Relaxed crystal structures

Zr2Se3S3 (Pm), relaxed in r2SCAN+D4:
{"group": "Pm", "cell": {"a": 5.241, "b": 3.696, "c": 9.435, "beta": 97.33}, "sites": [["Zr", "1a", 0, 0, 0], ["Zr", "1b", 0.4357, 0.5, 0.7076], ["Se", "1a", 0.1854, 0, 0.5214], ["S", "1a", 0.4783, 0, 0.9039], ["S", "1b", 0.9568, 0.5, 0.804], ["S", "1a", 0.6113, 0, 0.549], ["Se", "1b", 0.2696, 0.5, 0.1738], ["Se", "1b", 0.8271, 0.5, 0.1846]]}
